Relaxed crystal structures

YHf2N (P63/mmc), relaxed in r2SCAN:
{"group": "P6_3/mmc", "cell": {"a": 3.28, "c": 16.479}, "sites": [["N", "2a", 0, 0, 0], ["Hf", "4f", "1/3", "2/3", 0.075], ["Y", "2d", "1/3", "2/3", 0.75]]}

Tb2YN (P-3m1), relaxed in r2SCAN:
{"group": "P-3m1", "cell": {"a": 3.522, "c": 8.994}, "sites": [["N", "1a", 0, 0, 0], ["Tb", "2d", "1/3", "2/3", 0.1498], ["Y", "1b", 0, 0, 0.5]]}

Tb5YN4 (P-3m1), relaxed in r2SCAN:
{"group": "P-3m1", "cell": {"a": 3.503, "c": 17.54}, "sites": [["Tb", "1a", 0, 0, 0], ["N", "2d", "1/3", "2/3", 0.9176], ["Tb", "2d", "1/3", "2/3", 0.1574], ["N", "2c", 0, 0, 0.2477], ["Tb", "2d", "1/3", "2/3", 0.6833], ["Y", "1b", 0, 0, 0.5]]}

Lu5YN4 (P-3m1), relaxed in r2SCAN:
{"group": "P-3m1", "cell": {"a": 3.377, "c": 16.892}, "sites": [["Lu", "1a", 0, 0, 0], ["N", "2d", "1/3", "2/3", 0.9183], ["Lu", "2d", "1/3", "2/3", 0.1578], ["N", "2c", 0, 0, 0.2455], ["Lu", "2d", "1/3", "2/3", 0.683], ["Y", "1b", 0, 0, 0.5]]}

Sm5YN4 (P2/c), relaxed in r2SCAN:
{"group": "P2/c", "cell": {"a": 17.918, "b": 3.58, "c": 6.227, "beta": 91.36}, "sites": [["Sm", "2e", 0, 0.2499, 0.25], ["Sm", "4g", 0.158, 0.2503, 0.5941], ["Sm", "4g", 0.318, 0.2492, 0.9374], ["Y", "2f", 0.5, 0.2415, 0.25], ["N", "4g", 0.0831, 0.2498, 0.9223], ["N", "4g", 0.2499, 0.2501, 0.2671]]}

Tb5YN4 (P-3m1), relaxed in PBEsol:
{"group": "P-3m1", "cell": {"a": 3.472, "c": 17.348}, "sites": [["Tb", "1a", 0, 0, 0], ["N", "2d", "1/3", "2/3", 0.9173], ["Tb", "2d", "1/3", "2/3", 0.1581], ["N", "2c", 0, 0, 0.249], ["Tb", "2d", "1/3", "2/3", 0.6823], ["Y", "1b", 0, 0, 0.5]]}

YHf2Cu2 (I4/mmm), relaxed in r2SCAN:
{"group": "I4/mmm", "cell": {"a": 3.297, "c": 17.726}, "sites": [["Y", "2a", 0, 0, 0], ["Hf", "4e", 0, 0, 0.1936], ["Cu", "4e", 0, 0, 0.3896]]}

YTh5N4 (P-3m1), relaxed in r2SCAN:
{"group": "P-3m1", "cell": {"a": 3.641, "c": 18.217}, "sites": [["Th", "1a", 0, 0, 0], ["N", "2d", "1/3", "2/3", 0.9166], ["Th", "2d", "1/3", "2/3", 0.1647], ["N", "2c", 0, 0, 0.2434], ["Th", "2d", "1/3", "2/3", 0.6732], ["Y", "1b", 0, 0, 0.5]]}

Th3N2 (P-3m1), relaxed in r2SCAN:
{"group": "P-3m1", "cell": {"a": 3.628, "c": 18.003}, "sites": [["Th", "1a", 0, 0, 0], ["N", "2d", "1/3", "2/3", 0.9157], ["Th", "2d", "1/3", "2/3", 0.1673], ["N", "2c", 0, 0, 0.2482], ["Th", "2d", "1/3", "2/3", 0.6677], ["Th", "1b", 0, 0, 0.5]]}

Ho5YN4 (P-3m1), relaxed in r2SCAN:
{"group": "P-3m1", "cell": {"a": 3.454, "c": 17.3}, "sites": [["Ho", "1a", 0, 0, 0], ["N", "2d", "1/3", "2/3", 0.918], ["Ho", "2d", "1/3", "2/3", 0.1575], ["N", "2c", 0, 0, 0.2466], ["Ho", "2d", "1/3", "2/3", 0.6835], ["Y", "1b", 0, 0, 0.5]]}

Tb5YN4 (Cm), relaxed in r2SCAN:
{"group": "Cm", "cell": {"a": 6.091, "b": 10.525, "c": 6.123, "beta": 109.58}, "sites": [["Y", "2a", 0.255, 0, 0.257], ["Tb", "2a", 0.7186, 0, 0.745], ["Tb", "4b", 0.2337, 0.3406, 0.2667], ["Tb", "4b", 0.739, 0.3406, 0.734], ["N", "2a", 0.4862, 0, 0.0012], ["N", "2a", -0.0127, 0, 0.4998], ["N", "4b", -0.0133, 0.3359, 0.5005]]}
